Relaxed structures from a DFT study of these cases:
- the reaction Al* + HCOOH(g) → Al(HCOO)* + H* (on O) at a top Al atom (originally bonded to 3 O) on bare α-Al2O3(0001)
- a top Al atom (originally bonded to 3 O) carrying 1 HCOO (the surface has 1 H on its O atoms) on bare α-Al2O3(0001)

They can include metastable forms and reference structures, such as a clean host or a free molecule. Learned potentials proposed many of the starting structures, and made any amorphous part.

A slab (Al56CH2O86), relaxed in r2SCAN+rVV10 with the first 35 atoms held:
145
Lattice="12.5758 0 0 -6.2879 10.891 0 0 0 27.5" pbc="T T F"
Al 0.001 0 6
Al 8.085 1.556 6
Al 3.594 3.112 6
Al -0.897 4.668 6
Al 7.187 6.224 6
Al 2.696 7.78 6
Al -1.796 9.335 6
O 11.002 0.59 6.137
O 1.299 1.069 6.137
O 3.871 1.453 6.137
O 6.511 2.146 6.137
O 9.383 2.625 6.137
O -0.621 3.009 6.137
O 2.019 3.702 6.137
O 4.892 4.181 6.137
O 7.464 4.565 6.137
O -2.472 5.258 6.137
O 0.401 5.737 6.137
O 2.972 6.121 6.137
O 5.612 6.814 6.137
O -4.091 7.293 6.137
O -1.519 7.677 6.137
O 1.121 8.369 6.137
O 3.994 8.848 6.137
O 6.565 9.233 6.137
O -3.37 9.925 6.137
O -0.498 10.404 6.137
O 2.074 10.789 6.137
Al 5.391 1.038 7.002
Al 0.899 2.594 7.002
Al 8.984 4.149 7.002
Al 4.492 5.705 7.002
Al 0.001 7.261 7.002
Al -4.491 8.817 7.002
Al 3.594 10.373 7.002
Al 2.697 0.519 7.283
Al 10.779 2.078 7.287
Al 6.291 3.628 7.278
Al 1.797 5.189 7.286
Al -2.692 6.742 7.283
Al 5.386 8.299 7.281
Al 0.899 9.853 7.285
O 4.276 0.058 8.282
O 6.795 0.555 8.28
O 9.598 0.929 8.279
O -0.212 1.619 8.286
O 2.301 2.119 8.287
O 5.103 2.484 8.274
O 7.871 3.171 8.28
O 10.388 3.674 8.292
O 0.611 4.048 8.289
O 3.372 4.729 8.282
O 5.885 5.229 8.26
O 8.705 5.604 8.271
O -1.115 6.288 8.286
O 1.394 6.785 8.279
O 4.198 7.161 8.28
O 6.974 7.848 8.27
O -3.088 8.345 8.281
O -0.29 8.713 8.284
O 2.48 9.395 8.285
O 4.996 9.895 8.284
O -4.778 10.275 8.286
Al 7.184 6.216 9.111
Al -0.001 0.001 9.18
Al 8.095 1.55 9.178
Al 3.601 3.111 9.172
Al -0.901 4.678 9.188
Al 2.682 7.776 9.185
Al -1.794 9.327 9.185
Al 5.389 1.022 9.568
Al 0.9 2.605 9.574
Al 8.99 4.151 9.628
Al 4.476 5.722 9.598
Al -0.004 7.262 9.593
Al -4.486 8.826 9.578
Al 3.592 10.365 9.582
O 4.71 4.085 10.442
O 7.447 4.792 10.417
O 5.793 6.724 10.437
O 8.39 0.102 10.491
O 11.175 0.476 10.479
O 1.116 1 10.498
O 3.897 1.665 10.477
O 6.686 2.022 10.455
O 9.193 2.516 10.471
O -0.608 3.216 10.488
O 2.188 3.593 10.503
O -2.291 5.138 10.505
O 0.213 5.652 10.5
O 2.964 6.34 10.462
O 8.319 7.206 10.457
O -1.51 7.876 10.5
O 1.291 8.256 10.488
O 3.811 8.755 10.49
O 6.581 9.449 10.482
O -3.199 9.814 10.486
O -0.679 10.312 10.481
Al 6.28 3.608 11.331
Al 10.76 2.076 11.44
Al 2.713 0.529 11.481
Al 1.822 5.204 11.504
Al -2.718 6.693 11.544
Al 5.369 8.295 11.483
Al 0.913 9.858 11.481
Al 7.18 6.307 11.614
Al -0.004 0.004 11.767
Al 8.115 1.611 11.791
Al 3.61 3.152 11.766
Al -0.92 4.683 11.777
Al 2.722 7.75 11.779
Al -1.794 9.325 11.764
O 6.983 0.466 12.614
O 9.621 1.152 12.644
O -0.405 1.542 12.625
O 2.506 2.017 12.623
Al 0.922 2.594 12.628
O 5.134 2.725 12.601
O 7.639 3.102 12.611
O 10.519 3.553 12.616
O 0.62 4.257 12.632
O 3.264 4.683 12.62
O 6.137 5.128 12.584
O 8.606 5.822 12.647
O 1.578 6.671 12.644
O 4.247 7.303 12.618
O 6.779 7.762 12.599
O -2.924 8.224 12.636
O -0.271 8.928 12.63
O 2.305 9.286 12.632
O 5.163 9.785 12.628
O -4.766 10.491 12.629
O -2.182 10.864 12.618
Al 5.402 1.054 12.699
O -1.309 6.192 12.664
Al -0.001 7.265 12.728
Al -4.494 8.83 12.74
Al 3.585 10.376 12.735
Al 4.55 5.697 13.151
Al 7.7 4.589 13.402
H -1.834 3.218 13.487
O 4.99 5.528 14.952
O 7.131 4.774 15.117
C 6.01 5.156 15.577
H 5.935 5.158 16.67

A slab (Al56CH2O86), relaxed in r2SCAN+rVV10 with the first 35 atoms held:
145
Lattice="12.5758 0 0 -6.2879 10.891 0 0 0 27.5" pbc="T T F"
Al 0.001 0 6
Al 8.085 1.556 6
Al 3.594 3.112 6
Al -0.897 4.668 6
Al 7.187 6.224 6
Al 2.696 7.78 6
Al -1.796 9.335 6
O 11.002 0.59 6.137
O 1.299 1.069 6.137
O 3.871 1.453 6.137
O 6.511 2.146 6.137
O 9.383 2.625 6.137
O -0.621 3.009 6.137
O 2.019 3.702 6.137
O 4.892 4.181 6.137
O 7.464 4.565 6.137
O -2.472 5.258 6.137
O 0.401 5.737 6.137
O 2.972 6.121 6.137
O 5.612 6.814 6.137
O -4.091 7.293 6.137
O -1.519 7.677 6.137
O 1.121 8.369 6.137
O 3.994 8.848 6.137
O 6.565 9.233 6.137
O -3.37 9.925 6.137
O -0.498 10.404 6.137
O 2.074 10.789 6.137
Al 5.391 1.038 7.002
Al 0.899 2.594 7.002
Al 8.984 4.149 7.002
Al 4.492 5.705 7.002
Al 0.001 7.261 7.002
Al -4.491 8.817 7.002
Al 3.594 10.373 7.002
Al 2.693 0.517 7.284
Al 10.779 2.077 7.288
Al 6.293 3.624 7.281
Al 1.79 5.188 7.285
Al -2.689 6.741 7.284
Al 5.392 8.304 7.283
Al 0.899 9.856 7.285
O 4.274 0.066 8.283
O 6.787 0.566 8.275
O 9.595 0.929 8.274
O -0.215 1.617 8.282
O 2.294 2.109 8.276
O 5.092 2.508 8.295
O 7.866 3.178 8.275
O 10.388 3.673 8.277
O 0.614 4.046 8.279
O 3.386 4.724 8.287
O 5.892 5.24 8.279
O 8.705 5.601 8.27
O -1.1 6.29 8.275
O 1.424 6.783 8.298
O 4.203 7.156 8.291
O 6.953 7.826 8.298
O -3.095 8.339 8.281
O -0.283 8.713 8.283
O 2.479 9.402 8.277
O 4.995 9.894 8.28
O -4.786 10.261 8.283
Al 12.569 0 9.182
Al 8.091 1.558 9.173
Al 3.56 3.093 9.186
Al -0.897 4.672 9.182
Al 7.221 6.203 9.161
Al 2.698 7.813 9.195
Al -1.796 9.331 9.178
Al 4.494 5.705 9.492
Al 5.389 1.036 9.583
Al 0.883 2.592 9.594
Al 8.999 4.142 9.621
Al 0.005 7.257 9.596
Al -4.5 8.822 9.592
Al 3.594 10.388 9.595
O 9.199 2.507 10.446
O 7.448 4.793 10.443
O -2.279 5.163 10.448
O 8.367 0.109 10.476
O 11.177 0.484 10.484
O 1.115 0.97 10.478
O 3.887 1.686 10.482
O 6.683 2.035 10.454
O -0.615 3.219 10.477
O 2.195 3.58 10.466
O 0.225 5.641 10.482
O 3.054 6.288 10.542
O 8.28 7.192 10.462
O -1.511 7.884 10.479
O 1.311 8.252 10.483
O 3.802 8.767 10.475
O 6.563 9.433 10.488
O -3.199 9.818 10.476
O -0.683 10.312 10.473
O 4.732 4.18 10.555
O 5.702 6.636 10.593
Al 6.346 3.591 11.435
Al 2.69 0.522 11.481
Al 10.762 2.105 11.494
Al 1.764 5.169 11.516
Al -2.693 6.714 11.492
Al 5.376 8.328 11.533
Al 0.899 9.877 11.478
Al 7.251 6.233 11.749
Al -0.005 0.016 11.762
Al 8.103 1.591 11.763
Al 3.582 3.114 11.799
Al -0.936 4.66 11.77
Al 2.684 7.815 11.806
Al -1.799 9.335 11.754
Al 4.436 5.745 12.1
O 6.967 0.474 12.615
O 9.602 1.153 12.637
O -0.404 1.534 12.631
O 2.461 2.003 12.638
O 5.135 2.707 12.608
O 7.713 3.136 12.564
O -2.064 3.573 12.602
O 0.597 4.247 12.636
O 3.194 4.655 12.588
O 6.038 5.136 12.642
O 8.718 5.76 12.592
O -1.3 6.196 12.631
O 1.556 6.684 12.62
O 4.213 7.374 12.605
O 6.805 7.744 12.621
O -2.922 8.226 12.618
O -0.277 8.93 12.621
O 2.288 9.338 12.643
O 5.168 9.807 12.649
O -4.77 10.478 12.627
O -2.192 10.87 12.617
Al 5.393 1.048 12.791
Al 0.888 2.598 12.821
Al -0.013 7.27 12.794
Al -4.488 8.824 12.805
Al 3.593 10.394 12.815
Al 8.992 4.146 13.194
H 6.271 4.919 13.618
O 8.844 4.147 14.987
O 6.668 4.732 15.075
C 7.742 4.415 15.59
H 7.802 4.343 16.686

A slab (Al56CH2O86), relaxed in r2SCAN+rVV10 with the first 35 atoms held:
145
Lattice="12.5758 0 0 -6.2879 10.891 0 0 0 27.5" pbc="T T F"
Al 0.001 0 6
Al 8.085 1.556 6
Al 3.594 3.112 6
Al -0.897 4.668 6
Al 7.187 6.224 6
Al 2.696 7.78 6
Al -1.796 9.335 6
O 11.002 0.59 6.137
O 1.299 1.069 6.137
O 3.871 1.453 6.137
O 6.511 2.146 6.137
O 9.383 2.625 6.137
O -0.621 3.009 6.137
O 2.019 3.702 6.137
O 4.892 4.181 6.137
O 7.464 4.565 6.137
O -2.472 5.258 6.137
O 0.401 5.737 6.137
O 2.972 6.121 6.137
O 5.612 6.814 6.137
O -4.091 7.293 6.137
O -1.519 7.677 6.137
O 1.121 8.369 6.137
O 3.994 8.848 6.137
O 6.565 9.233 6.137
O -3.37 9.925 6.137
O -0.498 10.404 6.137
O 2.074 10.789 6.137
Al 5.391 1.038 7.002
Al 0.899 2.594 7.002
Al 8.984 4.149 7.002
Al 4.492 5.705 7.002
Al 0.001 7.261 7.002
Al -4.491 8.817 7.002
Al 3.594 10.373 7.002
Al 2.685 0.519 7.29
Al 10.786 2.073 7.28
Al 6.298 3.636 7.283
Al 1.791 5.19 7.279
Al -2.696 6.738 7.287
Al 5.393 8.3 7.287
Al 0.9 9.849 7.286
O 4.273 0.072 8.307
O 6.782 0.58 8.295
O 9.6 0.923 8.263
O -0.198 1.603 8.265
O 2.329 2.108 8.306
O 5.081 2.501 8.315
O 7.846 3.155 8.289
O 10.377 3.668 8.26
O 0.63 4.047 8.254
O 3.384 4.741 8.281
O 5.89 5.228 8.284
O 8.689 5.596 8.271
O -1.102 6.3 8.262
O 1.412 6.799 8.283
O 4.201 7.157 8.284
O 6.963 7.825 8.3
O -3.098 8.332 8.286
O -0.298 8.743 8.305
O 2.474 9.401 8.275
O 4.996 9.884 8.272
O -4.777 10.254 8.276
Al -0.885 4.666 9.138
Al 8.127 1.536 9.178
Al 3.576 3.161 9.207
Al 7.202 6.208 9.201
Al 2.693 7.797 9.19
Al -1.837 9.322 9.207
Al 6.292 10.877 9.173
Al 5.377 1.057 9.499
Al 4.496 5.716 9.531
Al 0.901 2.564 9.614
Al 9.006 4.145 9.612
Al -0.004 7.275 9.593
Al -4.502 8.8 9.61
Al 3.592 10.362 9.587
O 11.173 0.464 10.441
O 9.149 2.491 10.434
O -0.617 3.218 10.375
O -2.273 5.185 10.403
O 0.233 5.653 10.44
O 8.364 0.108 10.466
O 1.13 0.931 10.467
O 2.218 3.568 10.456
O 4.707 4.133 10.539
O 7.478 4.775 10.451
O 3.018 6.298 10.515
O 5.738 6.657 10.537
O 8.288 7.171 10.506
O -1.51 7.912 10.489
O 1.3 8.267 10.485
O 3.799 8.751 10.468
O 6.564 9.416 10.486
O -3.212 9.796 10.497
O 6.559 2.024 10.595
O -0.697 10.426 10.566
O 3.954 1.649 10.669
Al 10.791 2.072 11.405
Al 6.375 3.687 11.463
Al 1.762 5.182 11.496
Al -2.704 6.685 11.503
Al 5.389 8.296 11.506
Al 0.926 9.863 11.529
Al 2.61 0.518 11.615
Al 12.564 0.002 11.749
Al -0.899 4.657 11.675
Al 8.107 1.582 11.826
Al 7.244 6.17 11.841
Al 2.693 7.795 11.788
Al -1.85 9.312 11.818
Al 3.41 3.103 11.85
Al 5.372 0.956 12.064
Al 4.49 5.708 12.279
O -2.037 3.544 12.4
O -0.424 1.515 12.537
O 0.606 4.247 12.536
O 6.94 0.468 12.599
O 9.62 1.141 12.635
O 3.183 4.658 12.627
O 6.047 5.072 12.62
O -1.291 6.167 12.601
O 1.561 6.682 12.617
O 4.217 7.361 12.598
O 6.789 7.707 12.647
O -0.289 8.91 12.618
O 5.165 9.778 12.623
O -2.229 10.87 12.629
O 2.267 2.054 12.73
O 5.071 2.645 12.689
O 7.74 3.127 12.659
O 8.749 5.699 12.659
O -2.942 8.182 12.66
O 2.305 9.316 12.651
O -4.817 10.436 12.674
Al -0.014 7.251 12.783
Al -4.51 8.785 12.833
Al 3.605 10.381 12.815
Al 0.646 2.669 13.199
Al 9.129 4.078 13.198
H 5.296 2.922 13.584
O -0.453 3.075 14.725
O 9.935 3.797 14.87
C -1.523 3.376 15.312
H -1.5 3.271 16.407

A slab (Al56CH2O86), relaxed in r2SCAN+rVV10 with the first 35 atoms held:
145
Lattice="12.5758 0 0 -6.2879 10.891 0 0 0 27.5" pbc="T T F"
Al 0.001 0 6
Al 8.085 1.556 6
Al 3.594 3.112 6
Al -0.897 4.668 6
Al 7.187 6.224 6
Al 2.696 7.78 6
Al -1.796 9.335 6
O 11.002 0.59 6.137
O 1.299 1.069 6.137
O 3.871 1.453 6.137
O 6.511 2.146 6.137
O 9.383 2.625 6.137
O -0.621 3.009 6.137
O 2.019 3.702 6.137
O 4.892 4.181 6.137
O 7.464 4.565 6.137
O -2.472 5.258 6.137
O 0.401 5.737 6.137
O 2.972 6.121 6.137
O 5.612 6.814 6.137
O -4.091 7.293 6.137
O -1.519 7.677 6.137
O 1.121 8.369 6.137
O 3.994 8.848 6.137
O 6.565 9.233 6.137
O -3.37 9.925 6.137
O -0.498 10.404 6.137
O 2.074 10.789 6.137
Al 5.391 1.038 7.002
Al 0.899 2.594 7.002
Al 8.984 4.149 7.002
Al 4.492 5.705 7.002
Al 0.001 7.261 7.002
Al -4.491 8.817 7.002
Al 3.594 10.373 7.002
Al 2.694 0.527 7.289
Al 10.78 2.075 7.28
Al 6.287 3.628 7.291
Al 1.8 5.184 7.28
Al -2.694 6.736 7.277
Al 5.387 8.298 7.284
Al 0.902 9.856 7.283
O 4.258 0.059 8.306
O 6.779 0.561 8.292
O 9.59 0.922 8.27
O -0.215 1.616 8.262
O 2.304 2.116 8.286
O 5.089 2.484 8.304
O 7.855 3.179 8.288
O 10.372 3.677 8.26
O 0.622 4.055 8.256
O 3.385 4.733 8.283
O 5.893 5.218 8.288
O 8.681 5.61 8.288
O -1.108 6.296 8.259
O 1.412 6.793 8.275
O 4.214 7.155 8.282
O 6.98 7.831 8.292
O -3.086 8.344 8.294
O -0.279 8.723 8.275
O 2.487 9.392 8.28
O 5.013 9.884 8.288
O -4.782 10.256 8.283
Al -0.892 4.665 9.127
Al 0.003 0.025 9.175
Al 8.082 1.551 9.176
Al 3.583 3.125 9.211
Al 7.169 6.201 9.188
Al 2.712 7.775 9.181
Al -1.772 9.34 9.185
Al -4.49 8.812 9.517
Al 5.362 1.058 9.613
Al 0.908 2.597 9.61
Al 8.98 4.138 9.615
Al 4.486 5.689 9.597
Al 0.033 7.268 9.56
Al 3.586 10.36 9.581
O 11.178 0.449 10.449
O 1.101 0.954 10.447
O 9.18 2.493 10.426
O -0.626 3.236 10.378
O -2.298 5.194 10.409
O 0.215 5.664 10.445
O -1.478 7.909 10.437
O 8.363 0.096 10.481
O 3.844 1.661 10.545
O 6.666 2.045 10.516
O 2.205 3.605 10.462
O 4.707 4.091 10.515
O 7.497 4.793 10.537
O 2.979 6.33 10.481
O 5.789 6.679 10.484
O 8.319 7.198 10.529
O 1.293 8.267 10.478
O 3.815 8.745 10.48
O 6.643 9.374 10.547
O -0.72 10.322 10.499
O -3.271 9.761 10.568
Al -2.605 6.767 11.324
Al 10.786 2.081 11.391
Al 6.289 3.623 11.542
Al 1.779 5.176 11.471
Al 5.384 8.271 11.513
Al 0.891 9.863 11.484
Al 2.614 0.597 11.585
Al -0.9 4.662 11.671
Al -0.01 0.031 11.779
Al 8.086 1.585 11.765
Al 3.511 3.11 11.828
Al 7.171 6.175 11.791
Al 2.687 7.781 11.761
Al -1.822 9.353 11.805
Al -4.509 8.84 12.22
O -2.043 3.563 12.404
O -0.43 1.549 12.54
O 0.595 4.274 12.547
O 6.953 0.458 12.625
O 9.603 1.156 12.62
O -1.332 6.186 12.572
O 1.561 6.679 12.618
O 4.205 7.357 12.635
O 6.822 7.716 12.606
O -2.955 8.148 12.569
O -0.297 8.912 12.63
O 2.288 9.309 12.624
O 5.154 9.781 12.607
O -4.793 10.476 12.63
O 2.296 2.088 12.704
O 5.074 2.702 12.67
O 7.741 3.105 12.674
O 3.163 4.656 12.652
O 6.053 5.104 12.671
Al -0.018 7.247 12.737
Al 3.586 10.385 12.747
O -2.23 10.879 12.662
Al 5.375 1.044 12.776
Al 4.475 5.698 12.774
O 8.696 5.673 12.875
Al 0.685 2.682 13.171
Al 9.138 3.926 13.278
H -3.596 6.385 13.471
O -0.426 3.067 14.74
O 9.949 3.729 14.924
C -1.471 3.365 15.35
H -1.417 3.326 16.447
